Relaxed structures from a DFT study of the aqueous equilibrium [TiO(H2O)5]²⁺ + C5H8O2 ⇌ [Ti(C5H7O2)(OH)(H2O)3]²⁺ + 2 H2O; ligand, in any protonation state: acetylacetonate

They can include metastable forms and fragments. Learned potentials proposed many of the starting structures.

A dissolved species (5 C, 14 H, 6 O and 1 Ti atoms, charge +2, singlet), relaxed in B3LYP-D4 in a continuum of water:
26
pbc="F F F"
Ti 0.59 1.024 0.626
C -1.276 -2.739 1.274
C -0.955 -1.503 0.507
O -0.254 -0.61 1.136
C -1.398 -1.294 -0.803
C -1.168 -0.092 -1.482
C -1.714 0.178 -2.841
O -0.481 0.868 -0.945
H -1.803 -2.459 2.201
H -0.334 -3.228 1.574
H -1.889 -3.434 0.689
H -1.995 -2.065 -1.286
H -0.878 0.393 -3.527
H -2.301 -0.667 -3.22
H -2.34 1.085 -2.803
O 1.742 2.524 -0.256
O -0.287 2.244 1.546
O 2.105 -0.1 -0.313
O 1.922 0.853 2.236
H 1.433 3.446 -0.223
H 2.191 2.396 -1.11
H -0.064 3.005 2.11
H 1.972 -1.059 -0.418
H 3.051 0.042 -0.134
H 2.498 0.075 2.336
H 1.635 1.119 3.126

A dissolved species (5 C, 16 H, 7 O and 1 Ti atoms, charge +2, singlet), relaxed in B3LYP-D4 in a continuum of water:
29
pbc="F F F"
Ti 0.78 0.44 0.617
C -0.339 -2.803 -1.997
C -0.625 -1.665 -1.073
O 0.41 -1.071 -0.582
C -1.926 -1.273 -0.753
C -2.151 -0.218 0.134
C -3.525 0.22 0.521
O -1.181 0.441 0.674
H -1.26 -3.26 -2.378
H 0.26 -3.558 -1.462
H 0.274 -2.438 -2.837
H -2.772 -1.802 -1.187
H -3.656 1.28 0.247
H -4.298 -0.388 0.035
H -3.629 0.152 1.616
O 0.12 2.385 1.266
O 1.024 1.598 -1.142
O 0.952 -0.391 2.175
O 2.49 1.696 1.376
O 2.693 -0.445 -0.04
H 0.669 2.821 1.94
H -0.804 2.401 1.565
H 1.171 2.557 -1.079
H 1.58 1.269 -1.868
H 1.694 -0.449 2.802
H 2.93 2.26 0.718
H 3.2 1.202 1.82
H 3.398 0.138 -0.368
H 2.52 -1.098 -0.74

A dissolved species (5 C, 14 H, 6 O and 1 Ti atoms, charge +2, singlet), relaxed in B3LYP-D4 in a continuum of water:
26
pbc="F F F"
Ti 0.093 -1.382 -1.288
C -1.676 0.892 2.306
C -0.835 0.552 1.127
O -0.971 -0.514 0.526
C 0.178 1.585 0.689
C 1.427 1.091 0.016
C 2.673 1.869 0.221
O 1.437 0.079 -0.702
H -2.485 0.164 2.439
H -2.073 1.915 2.197
H -1.023 0.904 3.196
H 0.428 2.263 1.515
H 2.973 1.742 1.277
H 2.465 2.943 0.086
H 3.473 1.526 -0.446
O 0.862 -1.969 -2.588
O 0.958 -2.583 0.147
O -0.944 0.125 -2.26
O -1.575 -2.592 -1.335
H -1.702 0.576 -1.849
H 0.621 -2.631 1.059
H -0.341 2.213 -0.065
H -1.853 -3.045 -2.15
H -1.093 0.102 -3.22
H -2.375 -2.38 -0.823
H 1.36 -3.441 -0.071

A dissolved species with 12 outer waters (5 C, 38 H, 18 O and 1 Ti atoms, charge +2, singlet), relaxed in B3LYP-D4 in a continuum of water:
62
pbc="F F F"
Ti -1.331 -0.181 -0.637
C -2.664 -4.163 0.326
C -2.57 -2.909 -0.479
O -1.935 -1.922 0.067
C -3.154 -2.816 -1.75
C -3.154 -1.635 -2.501
C -3.862 -1.532 -3.811
O -2.559 -0.565 -2.091
H -3.033 -3.927 1.336
H -1.652 -4.585 0.441
H -3.315 -4.906 -0.151
H -3.685 -3.682 -2.141
H -3.134 -1.253 -4.591
H -4.358 -2.47 -4.085
H -4.604 -0.718 -3.757
O -0.498 1.327 -1.739
O -2.311 0.906 0.315
O 0.134 -1.379 -1.619
O 0.124 -0.037 0.774
H -0.413 2.227 -1.286
H 0.361 1.137 -2.205
H -2.095 1.676 0.959
H 0.532 -2.14 -1.115
H 0.862 -0.912 -2.099
H 1.007 -0.517 0.773
H -0.071 0.255 1.713
O -1.563 2.83 1.836
H -0.924 2.342 2.396
H -1.03 3.255 1.123
O 2.522 -1.124 0.866
H 3.06 -0.603 0.226
H 2.371 -2.008 0.47
O 1.789 0.385 -2.768
H 2.087 0.437 -3.688
H 2.582 0.534 -2.19
O 2.432 -0.14 3.443
H 2.546 -0.604 2.579
H 2.808 -0.723 4.12
O 3.12 2.506 3.047
H 2.622 3.045 3.681
H 2.932 1.572 3.301
O 1.223 -3.334 -0.115
H 0.715 -3.347 0.733
H 1.338 -4.256 -0.389
O -0.125 0.795 3.252
H 0.773 0.468 3.507
H -0.754 0.307 3.805
O 2.041 2.353 0.555
H 1.394 1.63 0.65
H 2.403 2.491 1.468
O 3.654 0.71 -0.855
H 4.583 0.966 -0.958
H 3.211 1.437 -0.345
O -0.173 3.577 -0.43
H -0.159 4.441 -0.911
H 0.74 3.403 -0.104
O -0.217 -2.863 2.18
H 0.294 -2.161 2.612
H -0.875 -2.389 1.634
O -0.252 5.946 -1.804
H 0.533 6.119 -2.347
H -0.324 6.724 -1.227

A dissolved species with 12 outer waters (5 C, 38 H, 18 O and 1 Ti atoms, charge +2, singlet), relaxed in B3LYP-D4 in a continuum of water:
62
pbc="F F F"
Ti -0.253 0.083 -1.022
C -1.344 -4.05 -1.131
C -1.305 -2.639 -1.612
O -0.711 -1.79 -0.844
C -1.917 -2.249 -2.813
C -1.995 -0.912 -3.211
C -2.73 -0.483 -4.435
O -1.446 0.036 -2.517
H -1.942 -4.088 -0.206
H -0.325 -4.375 -0.87
H -1.781 -4.724 -1.878
H -2.407 -3.006 -3.422
H -2.032 0.047 -5.104
H -3.179 -1.334 -4.961
H -3.514 0.238 -4.15
O 0.542 1.864 -1.461
O -1.415 0.805 0.164
O 1.303 -0.621 -2.273
O 1.129 -0.201 0.501
H 0.299 2.683 -0.895
H 1.464 1.947 -1.832
H -1.084 1.283 0.963
H 1.685 -1.506 -1.981
H 2.06 -0.013 -2.44
H 1.262 -1.143 0.834
H 2.042 0.206 0.394
O 4.295 3.663 3.983
H 3.994 4.422 4.507
H 4.341 2.932 4.62
O -2.786 3.142 -0.699
H -3.536 3.355 -0.124
H -2.531 2.228 -0.459
O 0.152 1.88 2.177
H -0.094 1.758 3.107
H 0.613 1.058 1.909
O 2.167 -2.958 -1.407
H 3.129 -3.076 -1.436
H 1.932 -2.963 -0.45
O -2.823 -1.378 1.444
H -2.383 -0.635 0.987
H -3.348 -0.964 2.166
O -4.345 -0.305 3.507
H -3.869 0.318 4.078
H -5.107 0.2 3.182
O 3.474 1.024 0.328
H 3.296 1.828 0.897
H 4.234 0.569 0.721
O -0.204 3.822 0.024
H -0.107 3.393 0.896
H -1.17 3.763 -0.172
O 2.732 3.147 1.756
H 1.848 2.847 2.046
H 3.244 3.319 2.58
O -1.001 -3.203 2.31
H -1.659 -2.517 2.02
H -0.988 -3.149 3.278
O 1.414 -2.689 1.267
H 0.529 -2.922 1.669
H 2.075 -2.846 1.959
O 3.018 1.493 -2.271
H 3.42 1.395 -1.372
H 3.639 1.989 -2.825

A dissolved species with 12 outer waters (5 C, 38 H, 18 O and 1 Ti atoms, charge +2, singlet), relaxed in B3LYP-D4 in a continuum of water:
62
pbc="F F F"
Ti 0.851 0.306 -0.429
C -0.767 3.097 3.113
C -0.059 2.567 1.913
O -0.051 1.371 1.644
C 0.644 3.587 1.035
C 1.919 3.129 0.386
C 3.07 4.064 0.374
O 2.019 2.009 -0.136
H -1.362 2.312 3.596
H -1.399 3.951 2.823
H -0.01 3.49 3.815
H 0.799 4.527 1.577
H 3.382 4.231 1.42
H 2.738 5.043 -0.009
H 3.903 3.667 -0.219
O 1.47 -0.299 -1.81
O 2.049 -0.665 0.871
O -0.531 1.543 -1.344
O -0.67 -0.999 -0.058
H -1.293 1.925 -0.804
H 1.875 -0.588 1.866
H -0.063 3.805 0.21
H -0.949 -1.544 -0.878
H -0.94 1.074 -2.14
H -1.493 -0.65 0.39
H 2.205 -1.639 0.64
O 2.231 -3.213 0.272
H 1.969 -3.352 -0.669
H 1.42 -3.457 0.772
O -2.834 -0.068 1.198
H -3.648 -0.579 1.057
H -2.694 -0.071 2.159
O 2.536 -1.78 -3.842
H 2.096 -1.573 -4.681
H 2.182 -1.125 -3.197
O -1.464 0.146 -3.359
H -1.416 -0.783 -3.027
H -2.396 0.291 -3.584
O 0.496 -2.793 4.135
H 0.137 -3.042 3.249
H -0.274 -2.751 4.722
O 1.53 -0.385 3.414
H 0.778 0.224 3.328
H 1.138 -1.235 3.746
O -2.551 2.439 0.068
H -2.807 1.597 0.508
H -3.31 2.689 -0.479
O -1.184 -2.347 -2.176
H -0.359 -2.881 -2.292
H -1.933 -2.987 -2.093
O -0.239 -3.32 1.553
H -0.922 -3.964 1.315
H -0.456 -2.505 1.053
O 1.242 -3.63 -2.321
H 1.292 -4.543 -2.642
H 1.748 -3.083 -2.974
O 0.766 3.769 -2.589
H 0.317 3.016 -2.153
H 0.076 4.183 -3.128
O -3.253 -4.113 -1.913
H -4.085 -3.792 -2.294
H -3.465 -4.294 -0.983

A dissolved species with 12 outer waters (5 C, 38 H, 18 O and 1 Ti atoms, charge +2, singlet), relaxed in B3LYP-D4 in a continuum of water:
62
pbc="F F F"
Ti 0.37 -0.587 0.369
C 0.124 2.997 3.555
C 0.585 2 2.545
O -0.144 1.1 2.145
C 1.999 2.181 2.02
C 2.758 0.927 1.696
C 4.192 0.863 2.065
O 2.221 -0.034 1.125
H -0.944 2.872 3.774
H 0.335 4.016 3.191
H 0.722 2.862 4.473
H 2.585 2.825 2.685
H 4.263 0.907 3.167
H 4.702 1.765 1.688
H 4.665 -0.05 1.683
O 0.812 -1.704 -0.748
O 0.169 -1.848 1.955
O 0.473 1.114 -0.778
O -1.635 -0.536 0.151
H -0.006 0.989 -1.653
H -0.397 -1.578 2.75
H 1.891 2.728 1.061
H -2.009 -1.405 -0.224
H 1.419 1.402 -1.028
H -2.203 -0.324 0.958
H -0.13 -2.759 1.682
O 2.683 3.127 -3.781
H 3.424 3.027 -4.397
H 1.895 2.767 -4.263
O -2.474 -2.809 -0.773
H -1.902 -3.407 -0.239
H -2.052 -2.754 -1.659
O -3.298 -0.287 2.15
H -3.791 0.542 2.25
H -3.933 -0.951 1.766
O -1.398 -1.156 3.925
H -2.176 -0.843 3.405
H -1.714 -1.919 4.431
O 2.903 1.68 -1.47
H 2.876 2.184 -2.321
H 3.155 0.758 -1.713
O 0.48 2.075 -5.016
H -0.057 1.593 -4.34
H -0.117 2.74 -5.391
O -0.772 -4.174 0.989
H -1.215 -4.762 1.622
H -0.089 -4.723 0.572
O 3.254 -1.012 -2.056
H 2.442 -1.34 -1.616
H 3.982 -1.452 -1.592
O -4.689 -2.237 0.9
H -4.049 -2.462 0.192
H -5.505 -1.992 0.438
O -0.841 -2.096 -2.926
H -0.508 -2.648 -3.649
H -0.126 -2.076 -2.25
O -0.829 0.691 -3.054
H -1.734 0.927 -2.737
H -0.842 -0.291 -3.143
O -3.134 1.197 -1.665
H -3.934 0.718 -1.931
H -2.729 0.64 -0.971

A dissolved species with 12 outer waters (5 C, 40 H, 19 O and 1 Ti atoms, charge +2, singlet), relaxed in B3LYP-D4 in a continuum of water:
65
pbc="F F F"
Ti 0.952 -0.295 0.055
C 0.214 -4.456 -0.97
C 0.42 -3.005 -1.277
O 0.538 -2.227 -0.265
C 0.462 -2.534 -2.596
C 0.611 -1.17 -2.858
C 0.577 -0.634 -4.255
O 0.771 -0.299 -1.926
H -0.728 -4.571 -0.41
H 0.177 -5.065 -1.882
H 1.027 -4.808 -0.315
H 0.356 -3.235 -3.422
H -0.246 0.094 -4.34
H 1.515 -0.094 -4.461
H 0.44 -1.432 -4.995
O -0.086 -1.069 1.778
O 2.628 -0.758 0.356
O 1.145 1.095 1.731
O -0.892 0.744 -0.097
O 1.816 1.587 -0.731
H -0.754 -1.799 1.598
H -0.601 -0.363 2.235
H 3.415 -0.222 0.684
H 1.872 0.984 2.395
H 0.987 2.052 1.59
H -0.948 1.586 -0.625
H -1.328 0.92 0.791
H 1.617 2.39 -0.213
H 1.564 1.81 -1.657
O -4.389 -0.043 1.542
H -5.058 0.605 1.276
H -4.045 -0.419 0.7
O 1.055 2.702 -3.159
H 0.896 2.192 -3.969
H 1.599 3.457 -3.433
O -2.963 -1.111 -0.596
H -2.992 -1.509 -1.499
H -2.213 -0.481 -0.602
O -0.956 3.102 -1.357
H -0.339 3.054 -2.126
H -1.784 3.487 -1.682
O 0.542 3.643 0.86
H 1.016 4.488 0.856
H -0.053 3.645 0.071
O -1.92 0.901 2.318
H -2.87 0.679 2.172
H -1.85 1.838 2.623
O -2.889 -2.321 -3.062
H -1.94 -2.511 -3.154
H -3.096 -1.744 -3.814
O 3.051 0.543 3.557
H 3.052 0.995 4.413
H 2.702 -0.373 3.715
O 4.654 0.584 1.354
H 4.706 1.481 0.99
H 4.232 0.687 2.24
O 1.923 -1.912 3.577
H 1.181 -1.689 2.972
H 1.5 -2.224 4.391
O -1.413 3.52 2.894
H -0.687 3.631 2.24
H -1.001 3.679 3.757
O -2.045 -2.796 1.334
H -2.461 -2.26 0.611
H -2.669 -2.748 2.074

A dissolved species with 12 outer waters (5 C, 40 H, 19 O and 1 Ti atoms, charge +2, singlet), relaxed in B3LYP-D4 in a continuum of water:
65
pbc="F F F"
Ti 0.748 0.259 -0.906
C 0.507 -4.066 -0.83
C 0.503 -2.731 -1.506
O 0.749 -1.723 -0.747
C 0.259 -2.593 -2.875
C 0.327 -1.335 -3.479
C 0.147 -1.156 -4.954
O 0.563 -0.259 -2.813
H -0.253 -4.063 -0.032
H 0.305 -4.883 -1.533
H 1.484 -4.223 -0.345
H 0.057 -3.474 -3.481
H -0.677 -0.446 -5.134
H 1.059 -0.705 -5.377
H -0.065 -2.106 -5.46
O 0.256 -0.3 1.112
O 2.477 0.425 -0.696
O 0.59 2.136 0.337
O -1.364 0.533 -1.05
O 0.816 2.09 -2.171
H -0.457 -1.008 1.234
H 0.056 0.392 1.76
H 3.13 1.141 -0.388
H 1.223 2.241 1.097
H -0.317 2.281 0.694
H -1.627 0.993 -1.896
H -1.772 1.052 -0.301
H 0.766 2.834 -1.547
H 0.007 2.147 -2.736
O -0.243 -0.172 4.462
H -0.049 -1.106 4.198
H 0.5 0.344 4.112
O -2.064 1.989 1.051
H -2.746 2.676 1.012
H -2.286 1.408 1.826
O -2.701 -1.956 -0.948
H -3.652 -1.788 -1.021
H -2.276 -1.083 -1.094
O -1.691 -1.98 1.586
H -2.211 -1.314 2.091
H -2.148 -2.082 0.715
O -2.518 0.228 3.049
H -1.711 0.151 3.626
H -3.27 0.342 3.649
O 3.158 0.381 3.798
H 2.933 -0.425 3.273
H 2.768 0.236 4.674
O 4.091 2.229 0.217
H 4.112 3.026 -0.336
H 3.561 2.474 1.016
O 2.376 2.484 2.317
H 2.615 1.733 2.927
H 2.284 3.272 2.873
O 0.172 -2.776 3.578
H -0.49 -2.714 2.86
H 1.026 -2.607 3.125
O -1.66 1.896 -3.319
H -1.779 1.4 -4.144
H -2.292 2.66 -3.355
O -3.371 4.002 -3.385
H -4.129 3.889 -2.788
H -2.954 4.829 -3.095
O 2.391 -1.724 2.216
H 3.015 -2.137 1.6
H 1.74 -1.244 1.66
